Relaxed surfaces of CoNi2Al3Si4 (I4/mmm)

Miller indices refer to the conventional cell with roughly a = 8.1 Å, c = 8.1 Å. A slab's termination, or an adsorbate's site, needn't be the most stable one. Unless it was free, the lattice is the bulk crystal's, which may come from another functional.

A (111) slab (30 Al, 10 Co, 20 Ni and 40 Si atoms), relaxed in r2SCAN:
100
Lattice="11.4042 0 0 5.6448 9.9092 0 0 0 25.6372" pbc="T T F"
Si 0.117 0.068 7.21
Co 1.995 1.16 7.881
Ni 9.602 1.18 7.903
Ni 5.778 7.759 7.903
Si 11.457 4.549 8.044
Si 9.623 7.704 8.044
Si 13.312 7.737 8.006
Al 4.291 0.764 8.068
Al 7.303 0.793 8.074
Al 2.787 3.35 8.068
Al 8.779 3.387 8.101
Al 4.304 5.953 8.074
Al 7.289 5.952 8.101
Si 11.528 2.226 8.51
Si 7.641 8.915 8.51
Si 15.307 8.897 8.537
Co 9.582 5.569 8.613
Ni 13.407 5.564 8.606
Ni 11.471 8.895 8.606
Si 5.818 3.382 9.326
Si 11.458 6.659 9.36
Ni 5.818 1.17 10.048
Ni 3.896 4.476 10.048
Si 1.997 1.161 10.081
Co 7.682 4.465 10.067
Si 9.654 1.127 10.163
Si 5.757 7.83 10.163
Al 10.057 4.204 10.505
Al 12.939 4.206 10.517
Al 8.631 6.657 10.505
Al 14.352 6.701 10.512
Al 10.059 9.161 10.517
Al 12.926 9.154 10.512
Si 7.696 2.32 10.827
Si 5.826 5.539 10.827
Si 3.935 2.287 10.886
Ni 11.529 2.29 10.908
Ni 7.696 8.884 10.908
Co 15.297 8.891 10.888
Si 0.11 0.064 11.644
Si 11.537 6.706 11.718
Si 5.795 1.21 12.416
Si 3.92 4.437 12.416
Si 7.709 4.481 12.359
Ni 11.52 4.489 12.461
Ni 9.603 7.788 12.461
Co 13.396 7.786 12.46
Al 2.999 0.102 12.833
Al 8.691 0.064 12.804
Al 1.573 2.556 12.833
Al 10.105 2.565 12.819
Al 4.358 7.52 12.804
Al 7.23 7.511 12.819
Co 3.939 2.289 13.177
Ni 7.733 2.288 13.176
Ni 5.815 5.586 13.176
Si 13.415 5.639 13.221
Si 11.54 8.866 13.221
Si 9.627 5.595 13.278
Si 5.798 3.37 13.919
Si 0.177 0.103 13.993
Co 2.039 1.185 14.749
Ni 9.639 1.192 14.729
Ni 5.807 7.786 14.729
Si 11.51 4.537 14.81
Si 9.639 7.755 14.81
Si 13.401 7.789 14.751
Al 4.409 0.922 15.125
Al 7.276 0.914 15.12
Al 2.984 3.375 15.125
Al 8.704 3.419 15.132
Al 4.396 5.87 15.12
Al 7.279 5.871 15.132
Si 11.578 2.245 15.474
Si 7.682 8.949 15.474
Co 9.654 5.611 15.571
Ni 13.439 5.599 15.589
Ni 11.517 8.906 15.589
Si 15.338 8.915 15.556
Si 5.878 3.416 16.277
Si 11.517 6.694 16.311
Ni 5.864 1.181 17.032
Ni 3.929 4.511 17.032
Co 7.754 4.507 17.025
Si 2.028 1.179 17.1
Si 9.695 1.161 17.127
Si 5.807 7.849 17.127
Al 10.047 4.124 17.536
Al 8.556 6.688 17.536
Si 4.024 2.339 17.631
Si 7.712 2.372 17.593
Al 13.032 4.123 17.563
Si 5.878 5.527 17.593
Al 14.548 6.726 17.569
Al 10.032 9.283 17.563
Al 13.045 9.312 17.569
Ni 11.557 2.317 17.734
Ni 7.733 8.895 17.734
Co 15.34 8.916 17.757
Si 0.17 0.099 18.427

A (111) slab (30 Al, 10 Co, 20 Ni and 40 Si atoms), relaxed in r2SCAN with the first 34 atoms held:
100
Lattice="11.4042 0 0 5.6448 9.9092 0 0 0 24.9646" pbc="T T F"
Al 4.304 0.862 10.516
Al 7.171 0.854 10.528
Al 2.88 3.313 10.516
Al 8.582 3.348 10.54
Al 4.291 5.808 10.528
Al 7.157 5.799 10.54
Si 11.476 2.206 10.905
Co 9.531 5.54 10.909
Ni 13.328 5.533 10.92
Ni 11.404 8.842 10.92
Si 7.597 8.879 10.905
Si 15.212 8.841 10.96
Si 5.773 3.356 11.714
Si 11.39 6.62 11.673
Si 1.952 1.134 12.428
Ni 5.759 1.134 12.468
Si 9.567 1.096 12.482
Ni 3.836 4.443 12.468
Co 7.632 4.436 12.478
Si 5.688 7.77 12.482
Al 10.006 4.176 12.847
Al 8.582 6.627 12.847
Al 12.873 4.168 12.86
Al 14.284 6.662 12.872
Al 9.993 9.122 12.86
Al 12.859 9.114 12.872
Si 7.654 2.284 13.237
Si 5.773 5.52 13.237
Co 15.234 8.854 13.241
Si 3.865 2.246 13.291
Ni 11.461 2.247 13.251
Ni 7.626 8.847 13.251
Si 0.043 0.025 14.005
Si 11.476 6.67 14.046
Si 16.627 9.664 7.108
Si 11.327 6.584 7.256
Ni 11.377 4.347 7.944
Ni 9.409 7.734 7.944
Co 13.207 7.676 7.915
Al 10.064 2.265 7.957
Si 7.543 4.384 8.024
Al 15.59 7.38 8.043
Al 6.949 7.624 7.957
Al 14.13 9.894 8.043
Al 2.962 0.051 8.13
Si 5.711 1.198 8.053
Al 1.51 2.548 8.13
Si 3.868 4.369 8.053
Si 13.255 5.523 8.539
Si 11.36 8.784 8.539
Co 3.818 2.219 8.615
Ni 7.671 2.198 8.625
Si 9.511 5.528 8.583
Ni 5.707 5.577 8.625
Si 0.05 0.029 9.42
Si 5.707 3.317 9.358
Si 13.279 7.718 10.096
Co 1.934 1.124 10.152
Ni 9.53 1.139 10.16
Si 11.38 4.472 10.191
Ni 5.707 7.717 10.16
Si 9.519 7.675 10.191
Si 5.757 1.181 14.826
Si 3.875 4.418 14.826
Ni 11.458 4.448 14.776
Si 7.659 4.451 14.766
Ni 9.536 7.754 14.776
Co 13.341 7.754 14.774
Al 8.617 0.034 15.175
Al 2.974 0.072 15.185
Al 1.535 2.549 15.185
Al 10.039 2.551 15.181
Al 4.295 7.47 15.175
Al 7.186 7.46 15.181
Si 13.315 5.623 15.549
Si 11.476 8.787 15.549
Co 3.906 2.27 15.61
Ni 7.678 2.263 15.644
Ni 5.767 5.552 15.644
Si 9.599 5.579 15.638
Si 0.127 0.074 16.332
Si 5.758 3.347 16.309
Co 2.007 1.166 17.062
Ni 9.576 1.173 17.067
Ni 5.759 7.74 17.067
Si 11.465 4.555 17.19
Si 9.633 7.708 17.19
Si 13.284 7.721 17.153
Al 4.292 0.779 17.614
Al 7.276 0.789 17.633
Si 11.531 2.2 17.602
Al 2.801 3.344 17.614
Al 8.827 3.393 17.65
Al 4.286 5.932 17.633
Al 7.318 5.99 17.65
Si 7.62 8.93 17.602
Si 15.309 8.898 17.613
Ni 13.408 5.547 17.768
Co 9.582 5.569 17.807
Ni 11.456 8.905 17.768

A (211) slab (24 Al, 8 Co, 16 Ni and 32 Si atoms), relaxed in r2SCAN:
80
Lattice="6.9953 0 0 -0.0934 11.4038 0 0 0 27.1971" pbc="T T F"
Si 2.318 0.051 7.292
Al 0.64 9.231 7.349
Al 3.603 4.3 7.839
Al 3.586 7.217 7.803
Si 5.249 9.536 8.032
Co 2.995 9.536 8.119
Si 5.332 1.86 8.244
Ni 3.1 1.964 8.167
Ni 5.429 5.742 8.221
Si 0.74 5.784 8.173
Al 0.925 1.607 9.012
Ni 1.613 3.892 9.192
Si 6.269 3.878 9.212
Si 6.223 7.632 9.206
Co 1.532 7.709 9.154
Si 3.836 11.381 9.155
Ni 6.156 11.375 9.191
Al 1.297 10.14 9.675
Al 3.482 2.838 10.334
Si 2.285 5.839 10.25
Al 3.514 8.562 10.263
Si 4.691 5.722 10.36
Al 5.86 1.505 11.086
Al 5.82 10.023 11.1
Si 0.776 7.679 11.331
Ni 0.801 0.122 11.416
Si 3.15 0.095 11.426
Si 0.759 3.898 11.366
Co 5.469 3.864 11.405
Ni 5.447 7.665 11.435
Co 3.92 1.949 12.506
Si 1.626 1.987 12.497
Si 6.223 5.731 12.478
Ni 1.573 5.797 12.495
Si 1.53 9.604 12.541
Ni 3.874 9.555 12.486
Al 3.532 4.319 12.759
Al 3.517 7.194 12.795
Si 0.079 0.066 13.617
Si 4.709 0.088 13.58
Al 5.856 2.897 13.57
Al 5.834 8.661 13.627
Al 1.177 4.363 14.402
Al 1.163 7.239 14.438
Ni 0.821 2.003 14.711
Si 3.165 1.953 14.656
Ni 3.121 5.761 14.702
Si 5.467 5.827 14.719
Co 0.775 9.609 14.691
Si 3.069 9.571 14.7
Ni 3.987 0.032 15.781
Si 1.638 0.059 15.771
Ni 6.243 3.892 15.762
Si 3.935 7.659 15.831
Co 6.22 7.694 15.792
Si 3.918 3.879 15.866
Al 5.87 1.534 16.097
Al 5.83 10.053 16.111
Si 0.004 5.835 16.837
Al 1.181 2.996 16.934
Si 2.41 5.718 16.947
Al 1.212 8.72 16.863
Al 3.398 1.418 17.522
Si 0.859 0.177 18.042
Ni 5.534 0.183 18.006
Co 3.162 3.849 18.043
Si 5.467 3.926 17.991
Ni 3.082 7.666 18.005
Si 5.421 7.68 17.985
Al 3.77 9.951 18.185
Si 3.955 5.773 19.024
Ni 6.261 5.816 18.977
Ni 1.595 9.594 19.03
Si 6.358 9.698 18.953
Co 1.699 2.021 19.078
Si 6.441 2.022 19.165
Al 1.109 4.341 19.394
Al 1.092 7.258 19.358
Al 4.055 2.327 19.848
Si 2.47 0.103 19.905

A (110) slab (24 Al, 8 Co, 16 Ni and 32 Si atoms), relaxed in r2SCAN:
80
Lattice="8.0233 0 0 0 11.4613 0 0 0 25.4813" pbc="T T F"
Al 6.018 2.865 7.292
Al 6.018 8.596 7.292
Si 2.716 0 8.036
Si 5.419 0 8.042
Ni 4.101 1.854 8.049
Ni 7.934 3.877 8.049
Si 1.296 5.731 8.036
Si 6.616 5.731 8.042
Ni 7.934 7.584 8.049
Ni 4.101 9.608 8.049
Al 0.2 1.517 8.471
Al 3.812 4.214 8.471
Al 3.812 7.247 8.471
Al 0.2 9.945 8.471
Si 2.698 1.861 9.84
Si 1.313 3.869 9.84
Si 1.313 7.592 9.84
Si 2.698 9.6 9.84
Co 1.373 0 9.919
Co 6.779 0 9.859
Si 5.424 1.826 9.925
Si 6.611 3.905 9.925
Co 2.639 5.731 9.919
Co 5.256 5.731 9.859
Si 6.611 7.556 9.925
Si 5.424 9.636 9.925
Al 0.027 1.419 11.306
Al 3.985 4.311 11.306
Al 3.985 7.15 11.306
Al 0.027 10.042 11.306
Si 5.407 0 11.747
Si 6.628 5.731 11.747
Si 2.68 0 11.758
Ni 4.024 1.91 11.788
Ni 8.012 3.821 11.788
Si 1.331 5.731 11.758
Ni 8.012 7.641 11.788
Ni 4.024 9.551 11.788
Al 2.006 2.865 12.746
Al 6.018 2.865 12.736
Al 2.006 8.596 12.746
Al 6.018 8.596 12.736
Si 1.395 0 13.735
Si 6.692 0 13.723
Ni 0.012 1.91 13.694
Ni 4 3.821 13.694
Si 2.616 5.731 13.735
Si 5.343 5.731 13.723
Ni 4 7.641 13.694
Ni 0.012 9.551 13.694
Al 4.038 1.419 14.175
Al 7.997 4.311 14.175
Al 7.997 7.15 14.175
Al 4.038 10.042 14.175
Co 2.767 0 15.622
Co 5.385 0 15.562
Si 1.412 1.826 15.556
Si 6.71 1.861 15.641
Si 2.599 3.905 15.556
Si 5.325 3.869 15.641
Co 1.245 5.731 15.622
Co 6.65 5.731 15.562
Si 2.599 7.556 15.556
Si 5.325 7.592 15.641
Si 1.412 9.636 15.556
Si 6.71 9.6 15.641
Al 4.211 1.517 17.01
Al 7.824 4.214 17.01
Al 7.824 7.247 17.01
Al 4.211 9.945 17.01
Si 1.407 0 17.439
Si 6.727 0 17.445
Ni 0.089 1.854 17.432
Ni 3.923 3.877 17.432
Si 2.604 5.731 17.439
Si 5.308 5.731 17.445
Ni 3.923 7.584 17.432
Ni 0.089 9.608 17.432
Al 2.006 2.865 18.19
Al 2.006 8.596 18.19

A (112) slab (24 Al, 8 Co, 16 Ni and 32 Si atoms), relaxed in r2SCAN:
80
Lattice="6.9953 0 0 0 11.4613 0 0 0 27.242" pbc="T T F"
Al 6.418 2.155 7.323
Si 4.982 11.419 7.398
Al 3.404 4.273 7.845
Al 3.436 7.217 7.898
Si 1.765 1.893 8.085
Ni 4.054 1.956 8.156
Si 6.334 5.729 8.206
Ni 4.018 9.549 8.222
Co 1.611 5.76 8.263
Si 1.766 9.664 8.323
Co 0.873 0.082 9.183
Si 3.171 0.06 9.165
Ni 5.518 3.754 9.17
Si 0.867 3.874 9.216
Si 0.812 7.614 9.218
Ni 5.474 7.611 9.236
Al 6.141 9.929 9.256
Al 5.792 1.321 9.695
Al 3.575 2.913 10.332
Si 2.401 5.746 10.321
Si 4.81 5.677 10.337
Al 3.639 8.676 10.361
Al 1.239 1.437 11.093
Al 1.271 10.072 11.105
Si 6.324 3.834 11.424
Si 6.307 7.568 11.424
Ni 1.662 7.66 11.442
Si 4.039 11.458 11.418
Ni 1.655 3.823 11.452
Co 6.332 11.411 11.452
Si 5.566 1.837 12.518
Ni 3.217 1.923 12.513
Si 0.849 5.728 12.521
Co 5.558 5.698 12.51
Ni 3.217 9.566 12.528
Si 5.573 9.564 12.504
Al 3.607 4.313 12.834
Al 3.633 7.16 12.787
Al 1.286 2.831 13.62
Al 1.295 8.63 13.622
Si 0.111 11.436 13.57
Si 2.47 0.025 13.672
Al 5.969 7.148 14.408
Al 5.943 4.301 14.455
Si 4.003 1.897 14.738
Ni 6.359 1.896 14.715
Si 1.732 5.733 14.721
Co 4.018 5.763 14.732
Ni 6.36 9.538 14.729
Si 4.011 9.625 14.724
Si 5.537 0.004 15.824
Co 3.245 0.051 15.79
Ni 0.919 3.801 15.8
Si 3.269 3.894 15.818
Ni 0.926 7.638 15.79
Si 3.253 7.628 15.818
Al 1.309 1.389 16.137
Al 1.341 10.024 16.149
Al 5.937 2.786 16.881
Si 0.18 5.716 16.921
Si 4.767 5.784 16.905
Al 6.001 8.548 16.91
Al 3.784 10.14 17.547
Al 3.435 1.533 17.986
Si 1.769 3.847 18.024
Ni 4.102 3.85 18.006
Si 1.714 7.588 18.026
Ni 4.058 7.707 18.072
Co 1.708 11.379 18.059
Si 6.405 11.401 18.077
Si 0.814 1.797 18.919
Ni 5.559 1.912 19.02
Co 0.97 5.701 18.979
Si 3.242 5.732 19.036
Ni 5.522 9.505 19.086
Si 0.816 9.568 19.157
Al 6.14 4.244 19.344
Al 6.173 7.189 19.397
Si 4.594 0.043 19.844
Al 3.158 9.306 19.919
